Relaxed point defects in Hf7SiO16 (Pc)

Each is one defect in a periodic cell, named by the atoms that it adds and removes. Nearby atoms may have rearranged, and its site needn't be the most stable one. Unless it was free, the lattice is the bulk crystal's, which may come from another functional.

O in place of one Hf atom (Hf27O65Si4, charge -3, atomic moments summing to 0.9 μB), loosely relaxed in r2SCAN:
96
Lattice="6.434 0 7.3687 0 10.1375 0 -8.4037 0 7.0215" pbc="T T T"
Hf -0.107 10.093 0.137
O 0.027 1.115 1.844
O -0.451 6.329 2.038
O -0.891 8.875 2.093
Hf -2.436 7.51 2.155
Hf 1.01 7.628 2.222
O -0.758 3.398 2.595
Si 0.826 2.476 2.656
O -2.344 1.086 3.145
O 1.292 9.306 3.332
O 1.34 4.041 3.356
Hf 3.09 4.998 3.56
Hf -0.692 0.006 3.682
Hf -0.547 5.149 3.741
O -2.329 6.148 3.687
O -2.877 8.745 3.936
O -3.07 3.494 3.992
O 0.445 1.713 4.166
O 0.641 6.727 4.382
O -4.286 0.917 5.112
O 3.088 0.876 5.349
O -4.179 5.93 5.282
O 3.318 5.783 5.388
O -0.454 8.978 5.361
O -0.581 4.108 5.519
Hf -3.015 7.536 5.566
O -5.267 8.407 5.729
Hf -3.161 2.518 5.762
Hf 4.451 7.425 5.77
O -5.15 3.497 5.866
O -1.443 1.424 6.013
Hf 4.292 2.519 5.959
Si 0.458 7.523 5.982
O 2.057 8.249 6.013
Hf 0.506 2.468 6.087
O 2.258 3.386 6.121
O -1.242 6.703 6.125
O -6.395 6.331 6.602
O -6.601 0.831 6.715
O -2.857 9.176 6.802
Hf -4.857 10.028 6.841
O 4.621 9.124 6.865
O 0.856 0.721 7.031
O -2.801 4.068 7.044
O 0.908 6.032 6.952
Hf -4.892 5.228 7.053
Hf 2.645 9.885 7.055
Hf 2.694 5.098 7.222
O 4.434 3.813 7.442
Hf -1.067 5.041 7.394
O -7.36 8.423 7.37
Hf -1.076 10 7.36
O -7.185 4.286 7.536
O -3.775 1.572 7.565
O -3.532 6.686 7.567
O 0.099 8.336 7.609
O 3.826 6.716 7.691
O 3.77 1.386 7.77
O -7.33 3.013 7.898
O 0.075 3.376 7.987
O -4.86 9.234 8.72
O -4.741 4.194 8.792
O -1.01 1.202 8.949
O 2.657 9.135 8.932
O 2.641 4.337 9.076
O -1.004 6.113 9.096
Hf -3.542 2.648 9.258
Hf 3.894 2.757 9.259
Hf -3.608 7.71 9.278
O -5.637 6.666 9.399
O -1.856 8.786 9.384
Hf 0.25 7.666 9.527
O -5.958 1.796 9.605
Si -0.131 2.643 9.621
O -1.797 3.547 9.647
O 1.52 1.907 9.672
O 1.972 6.725 9.776
O -3.369 0.945 10.379
O 0.402 9.451 10.439
Hf -5.339 0.115 10.52
O -3.332 6.053 10.475
Hf 2.212 0.223 10.578
O 0.306 4.127 10.582
Hf -1.543 0.114 10.845
Hf 2.078 4.983 10.92
O -4.213 3.385 11.137
Hf -1.553 5.313 11.082
O -4.169 8.561 11.121
O -0.482 1.833 11.224
O -0.193 6.869 11.43
O -1.884 3.941 12.455
O -1.34 9.095 12.458
O -2.12 6.761 12.801
O -2.407 1.415 13.105
Hf -0.565 2.637 13.091
Si -0.501 7.633 13.053

O in place of one Hf atom (Hf27O65Si4, charge -5, atomic moments summing to 0.9 μB), loosely relaxed in r2SCAN:
96
Lattice="6.434 0 7.3687 0 10.1375 0 -8.4037 0 7.0215" pbc="T T T"
Hf -0.002 5.047 0.211
Hf -0.12 10.109 0.28
O -0.146 1.377 1.819
O -0.01 6.187 1.922
Hf -2.329 2.632 2.013
Hf -2.61 7.698 2.195
O -0.983 8.918 2.19
O -0.694 3.701 2.446
Hf 1.228 7.854 2.358
Si 0.936 2.724 2.45
O -2.441 1.022 3.247
O 1.418 4.224 3.344
O 1.189 9.501 3.347
O -2.27 6.131 3.472
Hf -0.542 0.153 3.79
Hf -0.445 5.287 3.839
O -3.038 3.44 3.926
O 0.426 1.942 4.039
O -3.208 8.612 3.984
O 0.682 6.895 4.358
O -4.406 0.881 5.184
O -4.271 5.86 5.158
O -0.362 4.042 5.446
O 3.369 5.955 5.418
O -0.449 8.97 5.412
O 2.63 1.186 5.525
Hf -3.117 7.425 5.6
Hf -3.086 2.407 5.685
Hf -6.882 2.425 5.785
Hf 4.264 2.353 5.834
O -5.097 3.421 5.816
Hf 4.472 7.597 5.765
O -1.373 1.294 5.88
O -5.376 8.307 5.878
Hf 0.795 2.349 5.99
O -1.251 6.581 5.953
Si 0.498 7.556 5.988
O 2.388 3.573 6.103
O 2.118 8.278 6.05
O -2.739 4.15 6.741
O -6.489 6.081 6.781
O -2.89 9.106 6.758
O -6.583 0.758 6.942
O 0.952 6.021 6.858
O 4.563 9.292 6.879
Hf -4.751 5.034 7.045
Hf -4.764 10.026 7.049
Hf 2.585 9.979 7.039
O 0.754 0.663 7.158
O 4.704 4.04 7.21
Hf -0.964 4.896 7.25
Hf 2.758 5.195 7.239
O -7.538 8.323 7.413
Hf -1.085 9.887 7.373
O -3.739 1.745 7.482
O -3.591 6.66 7.551
O 0.092 8.212 7.619
O 3.71 1.514 7.79
O -7.235 3.457 7.795
O 3.951 6.754 7.793
O 0.015 3.193 7.904
O -5.408 8.766 8.525
O -4.537 4.205 8.846
O 2.575 9.219 8.943
O -1.169 1.002 9.009
O 2.784 4.165 8.982
O -0.968 5.866 9.028
O -3.855 10.103 8.984
Hf -3.745 7.827 9.282
O -1.788 8.596 9.282
O -5.909 2.055 9.533
Hf -3.959 2.219 9.472
Si -0.279 2.456 9.601
O -1.879 3.293 9.628
Hf 0.067 7.529 9.616
O 1.312 1.747 9.693
O 1.865 6.602 9.657
O -5.537 6.723 9.688
O 0.303 3.973 10.475
O -3.226 6.128 10.476
O 0.301 9.294 10.532
Hf -5.171 5.022 10.646
Hf 2.013 0.172 10.656
Hf -1.674 4.938 10.845
Hf 2.065 4.866 10.788
Hf -1.835 10.028 10.861
O -3.631 8.649 11.148
O -3.351 1.227 11.16
O -0.631 1.669 11.302
O -3.88 3.634 11.285
O -0.44 6.747 11.505
O -1.41 9.042 12.561
O -1.447 4.143 12.693
Si -0.544 7.58 13.191
O -2.229 6.681 13.258
O -2.354 1.602 13.488

O in place of one Hf atom (Hf27O65Si4, charge +3, atomic moments summing to 0.8 μB), loosely relaxed in r2SCAN:
96
Lattice="6.434 0 7.3687 0 10.1375 0 -8.4037 0 7.0215" pbc="T T T"
Hf 0.115 5.03 0.249
Hf -0.201 10.018 0.296
O -0.36 1.473 1.579
O 0.007 6.19 1.915
Hf -2.37 2.686 2.035
Hf -2.595 7.661 2.176
O -0.947 8.92 2.158
Si 0.789 2.74 2.304
O -0.687 3.741 2.38
Hf 1.284 7.681 2.387
O 2.169 1.732 2.552
O -2.48 0.971 3.114
O 1.416 4.12 3.283
O 1.19 9.415 3.444
Hf -4.181 4.993 3.502
O -2.212 6.196 3.561
Hf 3.015 0.174 3.663
Hf 3.214 4.822 3.831
Hf -0.753 0.017 3.859
O 0.409 1.829 3.946
O -2.917 3.418 3.93
Hf -0.425 5.213 3.89
O -3.093 8.687 4.018
O 0.723 6.797 4.359
O -4.62 1.009 5.146
O -4.106 5.827 5.348
O 2.632 0.992 5.433
O 3.5 6.049 5.406
O -0.71 8.739 5.351
O -0.399 3.932 5.484
O -1.607 1.072 5.626
Hf -6.646 2.505 5.628
O 4.841 2.541 5.574
Hf -2.878 7.403 5.625
Hf -3.132 2.386 5.684
O 2.463 3.777 5.73
O -5.494 8.341 5.791
Hf 0.98 2.46 5.922
Hf 4.577 7.689 5.875
O -4.972 3.481 5.971
O -1.158 6.409 6.013
Si 0.418 7.46 5.998
O 1.95 8.279 6.029
O -6.801 0.798 6.713
O -6.432 6.102 6.833
O -3.057 9.039 6.82
O 0.563 0.686 6.87
Hf -5.007 9.873 6.939
O 0.98 6.043 6.954
O 4.398 9.46 6.99
O -2.656 3.791 7.112
Hf 2.786 5.196 7.14
Hf 2.32 9.867 7.078
Hf -4.725 5.093 7.231
Hf -1.257 9.969 7.276
O 4.706 3.993 7.418
Hf -0.898 4.856 7.411
O -3.713 1.355 7.486
O -7.397 8.394 7.468
O -3.416 6.567 7.639
O -0.025 8.32 7.592
O 3.949 6.822 7.739
O -7.147 3.405 7.76
O 0.338 3.292 7.887
O 2.498 1.74 8.228
O -1.193 1.307 8.807
O -5.121 9.053 8.811
Hf -3.148 2.484 9
O 2.939 4.348 9.005
O 2.381 9.079 8.978
O -4.465 4.006 9.064
O -0.846 6.05 9.068
O 1.587 1.702 9.428
Hf -3.66 7.605 9.369
O -1.938 8.765 9.405
Si -0.086 2.642 9.489
O -1.547 3.641 9.497
Hf 0.228 7.686 9.509
O -5.5 6.475 9.572
O 1.928 6.69 9.807
O -3.466 0.961 10.292
O 0.564 3.98 10.522
O -3.154 6.035 10.589
O 0.25 9.422 10.564
Hf 2.124 0.033 10.774
Hf -1.653 0.028 10.856
Hf -1.379 5.207 10.947
O -0.44 1.782 11.048
O -4.211 8.661 11.171
O -3.469 3.295 11.464
O -0.359 6.853 11.537
O -1.762 8.986 12.556
O -1.319 4.165 12.708
O -2.498 1.697 12.793
Si -0.567 7.526 13.194
O -2.137 6.646 13.297

O in place of one Si atom (Hf28O65Si3, charge -2), loosely relaxed in r2SCAN:
96
Lattice="6.434 0 7.3687 0 10.1375 0 -8.4037 0 7.0215" pbc="T T T"
O -0.629 0.904 1.84
O -0.036 5.969 1.873
Hf -2.236 2.481 2.035
O -0.685 3.668 2.102
Hf 0.966 7.595 2.368
O 1.694 2.923 2.518
O -0.978 8.505 2.537
O 1.249 9.293 3.347
Hf 2.891 0.21 3.591
O -2.517 1.107 3.588
O 1.553 3.977 3.558
O -2.277 6.15 3.557
Hf -0.643 4.955 3.681
Hf -0.645 0.027 3.806
O -2.582 3.612 3.975
O -3.301 8.647 4.042
O 0.764 1.337 4.295
O 0.538 6.659 4.37
O -4.68 1.03 5.164
O -4.229 5.986 5.191
O -4.858 3.569 5.341
O 3.12 0.91 5.425
O 3.259 5.908 5.43
O -0.585 8.84 5.432
O -0.401 4.002 5.481
Hf -3.044 2.351 5.564
Hf -2.961 7.459 5.649
Hf -6.599 2.473 5.657
Hf 4.412 7.519 5.771
O -5.585 8.415 5.829
O -1.344 1.314 5.935
Hf 4.361 2.526 5.851
Hf 0.715 2.383 5.958
Si 0.401 7.421 6.015
O 2.442 3.418 6.074
O 1.986 8.278 6.062
O -1.258 6.551 6.189
O -6.526 6.202 6.731
O -2.953 9.187 6.811
O -2.751 3.962 6.872
Hf -4.873 5.041 6.911
Hf -4.926 9.949 6.878
O -6.65 0.887 6.967
O 4.751 4.11 7.034
O 0.928 5.965 6.963
O 4.544 9.148 6.997
O 0.833 0.678 7.094
Hf 2.609 9.915 7.089
Hf -8.256 4.908 7.164
O -6.585 3.752 7.252
Hf 2.721 5.085 7.274
O -3.797 1.608 7.434
Hf -0.987 4.844 7.387
Hf -1.074 9.941 7.379
Hf 6.259 0.004 7.504
O -3.72 6.74 7.544
O -7.517 8.422 7.495
O 3.744 1.579 7.69
O 0.044 8.254 7.703
O 3.792 6.739 7.782
O 0.231 3.254 7.902
O -4.461 4.38 8.816
O -4.936 9.378 8.795
O -1.112 1.202 8.898
O 2.917 4.15 9.045
O -1.136 6.064 9.035
O 2.594 9.265 8.997
Hf -3.448 2.638 9.096
Hf -3.731 7.781 9.277
O -1.69 3.59 9.392
O -1.962 8.817 9.402
Si -0.06 2.585 9.52
O -5.602 6.762 9.576
Hf 0.054 7.567 9.632
Hf 3.708 7.616 9.599
O 1.488 1.817 9.701
O -5.518 2.16 9.8
O 1.795 6.603 9.793
O -3.442 1.074 10.41
O 0.38 4.109 10.382
O 0.235 9.395 10.526
Hf -5.094 5.106 10.641
Hf 2.005 0.159 10.684
O -3.272 6.337 10.699
Hf -1.69 0.125 10.889
Hf 2.204 4.827 10.893
Hf -1.625 5.076 10.89
O -0.581 1.85 11.115
O -3.686 3.701 11.17
O -4.266 8.741 11.171
O -0.531 6.781 11.517
O -1.627 8.959 12.493
O -1.414 4.054 12.564
O -2.315 1.436 13.037
Si -0.682 7.582 13.172
O -2.272 6.634 13.338

O in place of one Si atom (Hf28O65Si3, charge -4), loosely relaxed in r2SCAN:
96
Lattice="6.434 0 7.3687 0 10.1375 0 -8.4037 0 7.0215" pbc="T T T"
Hf -0.054 5.044 0.269
O -0.41 1.688 0.98
O 0.289 0.677 1.809
O 0.034 6.169 1.941
Hf -2.629 7.75 2.216
O -0.836 3.941 2.313
Hf 1.183 7.742 2.384
O -0.88 8.614 2.536
O -2.232 1.016 3.039
O -2.366 6.166 3.488
O 1.405 9.369 3.482
Hf 3.077 4.879 3.705
Hf -0.478 0.164 3.81
Hf -0.523 5.242 3.799
O -3.031 3.422 3.863
O -3.262 8.643 4.024
O 0.863 1.602 4.141
O 1.252 4.281 4.072
O 0.531 6.941 4.399
O -4.119 0.912 5.221
O 3.213 0.806 5.314
O -4.246 5.761 5.297
O -0.486 9.058 5.446
O -0.946 4.015 5.492
O 3.293 5.834 5.475
O -1.289 1.365 5.585
Hf -2.948 2.586 5.668
Hf 0.625 2.662 5.716
Hf -3.267 7.512 5.699
Hf -6.867 2.557 5.824
Hf 4.307 2.435 5.935
O -4.976 3.286 5.87
Hf 4.323 7.516 5.862
Si -6.905 7.639 5.857
Si 0.354 7.618 6.015
O -5.304 8.361 5.978
O -1.382 6.701 6.104
O 2.399 3.428 6.224
O 2.015 8.262 6.154
O -6.539 0.746 6.572
O -6.554 6.175 6.705
O 0.816 0.923 6.897
O 0.771 6.058 6.898
O -2.878 9.047 6.973
O 4.538 9.155 7.048
Hf -4.709 0.056 7.131
Hf -5.006 4.961 7.104
Hf 2.513 10.039 7.064
Hf -1.145 0.087 7.229
O -2.873 3.929 7.228
O 4.694 3.919 7.285
Hf 2.545 5.188 7.257
Hf 6.36 10.041 7.304
O -6.899 3.83 7.443
Hf -1.155 5.055 7.409
O -3.03 1.36 7.473
O -7.409 8.362 7.463
O -3.654 6.51 7.65
O 3.581 1.545 7.675
O -0.022 8.448 7.684
O 3.837 6.67 7.834
O 0.074 3.477 7.946
O -5.176 1.368 8.796
O -4.954 8.96 8.774
O -4.731 4.133 8.914
O -0.878 1.187 8.984
O 2.757 4.258 8.976
O 2.563 9.283 8.956
Hf -3.45 2.577 9.11
O -1.094 6.149 9.096
Hf 4.107 2.739 9.249
Hf -3.584 7.557 9.375
Si -0.034 2.658 9.584
O -5.602 6.567 9.621
Hf 0.079 7.782 9.6
O 1.547 1.921 9.658
O -1.732 3.529 9.704
O 1.789 6.715 9.674
O -1.879 8.683 9.689
O -3.232 0.899 10.31
Hf -5.228 0.172 10.419
O 0.411 4.188 10.518
O 0.424 9.478 10.623
Hf 2.208 0.323 10.673
O -3.272 5.99 10.651
Hf 2.21 5.027 10.783
Hf -1.487 0.201 10.97
Hf -1.464 5.199 11.008
O -4.195 3.221 11.123
O -0.371 1.925 11.236
O -4.217 8.559 11.174
O -0.353 6.863 11.579
O -1.726 4.054 12.609
O -1.432 8.97 12.553
O -2.346 1.317 12.794
O -2.33 6.636 13.273

O in place of one Si atom (Hf28O65Si3, charge -6), loosely relaxed in r2SCAN:
96
Lattice="6.434 0 7.3687 0 10.1375 0 -8.4037 0 7.0215" pbc="T T T"
Hf 0.025 5.003 0.184
Hf -0.059 10.086 0.22
O -0.505 1.108 1.771
O -0.03 6.137 1.84
Hf -2.304 2.37 2.044
O -0.839 3.77 1.953
Hf 1.094 7.63 2.514
O -0.842 8.657 2.45
O -2.282 6.187 3.316
O 1.434 9.476 3.267
O 1.315 4.468 3.467
Hf -0.609 4.951 3.579
Hf -0.442 0.207 3.721
Hf 3.119 4.957 3.677
O -2.307 1.234 3.844
O -2.573 3.664 3.962
O -3.295 8.583 3.984
O 0.751 1.671 4.224
O 0.52 6.963 4.397
O -4.387 0.86 5.244
O -4.25 5.821 5.192
O 3.188 0.881 5.374
O 3.222 5.997 5.411
O -0.429 9.133 5.372
O -0.436 4.122 5.49
Hf -2.982 2.35 5.557
O -4.902 3.338 5.647
Hf -3.243 7.501 5.702
Hf -6.784 2.512 5.77
Hf 4.363 2.557 5.858
Hf 4.372 7.539 5.871
Si -6.944 7.656 5.888
O -1.187 1.547 6.037
Hf 0.711 2.488 5.987
O 2.393 3.585 5.967
Si 0.49 7.693 5.978
O -5.335 8.388 6.004
O -1.462 6.642 6.061
O 2.087 8.415 6.104
O -6.506 6.171 6.701
O -2.867 9.124 6.848
O -6.593 0.822 6.855
O 4.682 4.283 6.887
O 0.884 6.15 6.892
O -2.75 3.958 6.98
Hf -4.925 4.94 6.976
O 0.918 0.785 7.106
O 4.603 9.193 7.069
Hf -4.765 0.011 7.174
Hf -1.034 5.041 7.25
Hf 2.658 5.163 7.26
Hf -1.114 10.134 7.321
Hf 2.698 10.079 7.304
O -6.783 3.774 7.372
O -3.224 1.401 7.472
O -0.131 8.338 7.543
O 3.595 1.862 7.57
O -3.702 6.569 7.597
O -7.351 8.406 7.559
O 3.817 6.753 7.793
O 0.192 3.42 7.976
O -4.573 4.25 8.831
O -4.703 9.047 8.83
O 2.913 4.105 8.949
O 1.99 8.767 8.87
O -0.888 1.175 8.988
O -5.193 1.413 8.998
O -1.039 6.13 9.016
Hf -3.457 2.595 9.136
O 3.554 0.188 9.207
Hf -3.508 7.52 9.344
Hf 0.254 7.75 9.461
Hf 3.773 7.81 9.531
O -1.817 8.744 9.503
Si -0.036 2.64 9.602
O -1.683 3.507 9.654
O 1.81 6.484 9.659
O -5.514 6.723 9.658
O 1.558 1.911 9.786
Hf -5.135 0.146 10.515
O -3.179 1.015 10.496
O 0.468 4.134 10.503
Hf 2.164 0.176 10.662
Hf 2.335 4.915 10.747
O -3.185 6.02 10.68
O 0.376 9.403 10.657
Hf -1.487 0.06 10.941
Hf -1.348 5.222 10.918
O -4.142 3.311 11.043
O -0.465 1.838 11.24
O -4.004 8.62 11.203
O -0.367 6.915 11.543
O -1.546 4.09 12.543
O -1.412 9.062 12.629
O -2.326 1.512 13.23
O -2.237 6.752 13.326

O in place of one Si atom (Hf28O65Si3, charge -1, atomic moments summing to 0.9 μB), loosely relaxed in r2SCAN:
96
Lattice="6.434 0 7.3687 0 10.1375 0 -8.4037 0 7.0215" pbc="T T T"
Hf 0.105 4.891 0.198
Hf -0.16 10.122 0.163
O -0.658 0.945 1.819
O -0.05 6.011 1.887
Hf -2.275 2.512 2.025
O -0.725 3.717 2.095
Hf 0.996 7.608 2.4
O 1.663 2.835 2.487
O -0.962 8.541 2.512
O 1.619 3.949 3.302
O 1.262 9.346 3.352
Hf 2.988 0.122 3.579
O -2.533 1.14 3.575
O -2.297 6.199 3.577
Hf -0.689 5.006 3.681
Hf -0.671 0.061 3.802
O -2.614 3.648 3.986
O -3.283 8.67 4.036
O 0.661 1.444 4.257
O 0.546 6.668 4.36
O -4.695 1.027 5.171
O -4.234 5.972 5.207
O 3.071 0.907 5.395
O -4.889 3.563 5.424
O -0.379 4.023 5.443
O 3.287 5.944 5.433
O -0.583 8.855 5.422
Hf -3.06 2.363 5.571
Hf -2.964 7.457 5.626
Hf -6.606 2.45 5.682
Hf 4.345 2.495 5.847
Hf 4.44 7.541 5.829
O -5.576 8.384 5.835
O -1.377 1.316 5.945
O 2.426 3.46 5.95
Hf 0.69 2.384 5.971
Si 0.403 7.437 6.003
O 1.987 8.288 6.055
O -1.25 6.549 6.156
O -6.527 6.17 6.751
O -2.955 9.158 6.817
O -2.713 3.929 6.902
Hf -4.875 5.043 6.941
O 0.936 5.985 6.949
Hf -4.921 9.933 6.868
O -6.646 0.872 6.986
O 4.732 4.081 7.034
O 4.521 9.163 7.043
O 0.805 0.684 7.096
Hf 2.572 9.926 7.092
Hf 2.716 5.08 7.25
O -3.789 1.577 7.445
O -6.637 3.707 7.379
Hf -0.97 4.868 7.386
Hf -1.095 9.947 7.38
O -3.679 6.689 7.542
O -7.499 8.4 7.51
O 3.67 1.613 7.681
O 0.035 8.263 7.698
O 3.812 6.715 7.789
O 0.249 3.283 7.902
O -4.448 4.335 8.818
O -4.916 9.32 8.782
O -1.142 1.228 8.901
O 2.891 4.175 9.034
O -1.106 6.067 9.044
O 2.556 9.262 8.994
Hf -3.37 2.633 9.073
Hf -3.686 7.745 9.243
O -1.652 3.607 9.404
O -1.959 8.824 9.409
Si -0.059 2.594 9.526
O -5.573 6.738 9.573
Hf 0.063 7.589 9.632
Hf 3.719 7.654 9.577
O 1.479 1.824 9.7
O -5.566 2.14 9.71
O 1.803 6.627 9.799
O -3.453 1.071 10.393
O 0.39 4.099 10.418
O 0.221 9.407 10.553
Hf 1.999 0.169 10.691
Hf -4.999 5.11 10.67
O -3.244 6.285 10.661
Hf -1.691 0.116 10.919
Hf 2.196 4.859 10.883
Hf -1.57 5.067 10.918
O -0.593 1.854 11.135
O -3.645 3.665 11.176
O -4.224 8.714 11.178
O -0.508 6.77 11.531
O -1.651 8.922 12.514
O -1.373 4.061 12.623
O -2.339 1.392 13.028
Si -0.675 7.553 13.187
O -2.265 6.598 13.34

O in place of one Si atom (Hf28O65Si3, charge -3, atomic moments summing to 0.9 μB), loosely relaxed in r2SCAN:
96
Lattice="6.434 0 7.3687 0 10.1375 0 -8.4037 0 7.0215" pbc="T T T"
Hf -0.065 5.037 0.267
O -0.453 1.664 1.058
O 0.182 0.702 1.788
O 0.013 6.174 1.941
Hf -2.623 7.757 2.203
O -0.874 3.923 2.337
Hf 1.18 7.748 2.391
O -0.871 8.688 2.476
O -2.243 1.062 3.096
O -2.365 6.195 3.501
O 1.388 9.404 3.457
Hf 3.059 4.881 3.686
Hf -0.538 5.24 3.813
Hf -0.521 0.153 3.874
O -3.067 3.469 3.889
O -3.209 8.681 4.025
O 0.802 1.615 4.117
O 1.245 4.28 4.093
O 0.531 6.951 4.387
O -4.149 0.931 5.232
O 3.215 0.838 5.317
O -4.242 5.799 5.315
O -0.953 4 5.498
O 3.274 5.813 5.462
O -0.496 9.043 5.464
O -1.291 1.348 5.624
Hf -2.942 2.587 5.674
Hf 0.624 2.654 5.72
Hf -3.24 7.529 5.691
Hf -6.827 2.566 5.777
Hf 4.325 7.474 5.835
Si -6.869 7.612 5.839
Hf 4.343 2.462 5.924
O -4.966 3.321 5.874
Si 0.355 7.605 6.018
O -5.287 8.354 5.967
O -1.364 6.696 6.1
O 2.016 8.27 6.144
O 2.411 3.383 6.257
O -6.554 0.772 6.615
O -6.555 6.157 6.708
O 0.845 0.906 6.892
O 0.779 6.053 6.894
O -2.876 9.049 6.988
O 4.558 9.133 6.997
Hf -4.705 0.058 7.142
Hf -4.987 4.977 7.109
Hf 2.533 10.027 7.053
O -2.873 3.924 7.24
Hf 2.543 5.176 7.248
Hf -1.133 0.07 7.257
O 4.67 3.934 7.305
O -6.95 3.78 7.435
Hf -1.156 5.047 7.407
O -7.395 8.351 7.439
O -3.048 1.358 7.486
O 3.723 1.503 7.703
O -3.631 6.503 7.65
O -0.01 8.432 7.688
O 3.832 6.674 7.818
O 0.082 3.477 7.949
O -5.195 1.356 8.826
O -4.965 8.951 8.771
O -4.762 4.12 8.903
O -0.846 1.18 8.98
O 2.719 4.31 9
O 2.601 9.306 8.953
Hf -3.463 2.582 9.108
O -1.102 6.136 9.101
Hf 4.008 2.78 9.3
Hf -3.578 7.563 9.356
O 1.601 1.945 9.632
Si -0.01 2.659 9.572
O -5.61 6.565 9.595
Hf 0.071 7.77 9.597
O -1.733 3.51 9.711
O 1.803 6.759 9.694
O -1.877 8.694 9.667
O -3.222 0.904 10.309
Hf -5.208 0.153 10.437
O 0.402 4.182 10.533
O 0.438 9.464 10.613
Hf 2.207 0.321 10.684
O -3.289 6.003 10.65
Hf 2.175 5.073 10.816
Hf -1.468 0.203 10.932
Hf -1.488 5.185 11.006
O -4.193 3.239 11.118
O -0.324 1.903 11.21
O -4.206 8.558 11.168
O -0.338 6.835 11.579
O -1.401 8.956 12.532
O -1.758 4.011 12.592
O -2.325 1.302 12.783
O -2.329 6.608 13.249
Hf -2.028 9.977 14.228

O in place of one Si atom (Hf28O65Si3, charge -5, atomic moments summing to 0.9 μB), loosely relaxed in r2SCAN:
96
Lattice="6.434 0 7.3687 0 10.1375 0 -8.4037 0 7.0215" pbc="T T T"
Hf -0.029 4.93 0.326
O -0.183 0.508 1.761
O 0.072 6.127 1.943
Hf -2.667 7.78 2.231
O -0.899 3.873 2.26
Hf 1.205 7.757 2.358
O -0.873 8.576 2.594
O -2.33 1.09 3.185
O -2.36 6.16 3.448
O 1.399 9.34 3.521
Hf -0.501 0.17 3.801
Hf 3.103 4.829 3.776
Hf -0.526 5.235 3.755
O -3.068 3.522 3.918
O 1.252 4.238 4.003
O 0.917 1.564 4.063
O -3.282 8.65 4.056
O 0.494 6.919 4.41
O -4.116 0.895 5.276
O 3.272 0.898 5.347
O -4.227 5.785 5.335
O 3.244 5.95 5.44
O -0.536 9.06 5.449
O -0.875 4.011 5.469
O -1.245 1.401 5.588
Hf -2.959 2.58 5.671
Hf 0.692 2.645 5.66
Hf -3.284 7.544 5.766
Hf -6.911 2.509 5.883
O -4.965 3.257 5.919
Hf 4.438 7.509 5.861
Si -6.922 7.612 5.898
Si 0.327 7.625 6.011
O -5.31 8.354 6.003
Hf 4.528 2.479 6.063
O -1.398 6.708 6.126
O 2.438 3.453 6.178
O 1.929 8.342 6.174
O -6.513 0.673 6.556
O -6.521 6.188 6.775
O 0.862 0.929 6.864
O 0.788 6.074 6.904
O -2.885 9.076 7.03
O 4.55 9.188 6.99
Hf 2.574 10.05 7.041
Hf -4.979 4.946 7.131
Hf -4.7 0.062 7.189
Hf -1.117 0.106 7.21
O -2.835 3.95 7.22
O 4.558 4.2 7.2
Hf 2.613 5.208 7.232
Hf -1.086 5.029 7.37
O -3.005 1.39 7.482
O 6.19 2.155 7.497
O -6.773 3.86 7.481
O -7.471 8.392 7.455
O 3.667 1.585 7.732
O -3.678 6.548 7.688
O -0.081 8.443 7.703
O 3.796 6.787 7.814
O 0.085 3.445 7.967
O -5.222 1.387 8.806
O -5.061 8.944 8.798
O -0.801 1.133 8.986
O -4.661 4.165 8.968
O 2.692 4.328 9.004
O 2.619 9.369 8.971
Hf -3.439 2.566 9.144
O -1.069 6.025 9.11
Hf 3.922 2.752 9.343
Hf -3.683 7.554 9.425
O 1.636 1.953 9.641
Si 0.006 2.627 9.616
Hf 0.006 7.721 9.583
O -5.615 6.542 9.687
O 1.789 6.784 9.702
O -1.918 8.57 9.72
O -1.701 3.417 9.774
O -3.249 0.788 10.15
Hf -5.275 0.22 10.48
O 0.421 4.151 10.56
O 0.417 9.39 10.61
Hf 2.137 0.305 10.736
O -3.25 6.013 10.711
Hf 2.16 5.106 10.822
Hf -1.497 0.148 10.91
Hf -1.471 5.148 11.033
O -4.12 3.196 11.168
O -4.261 8.588 11.205
O -0.24 1.825 11.253
O -0.325 6.767 11.596
O -2.349 1.133 12.48
O -1.455 8.872 12.514
O -1.761 3.98 12.626
O -2.281 6.555 13.316
Hf -2.043 0.006 14.222
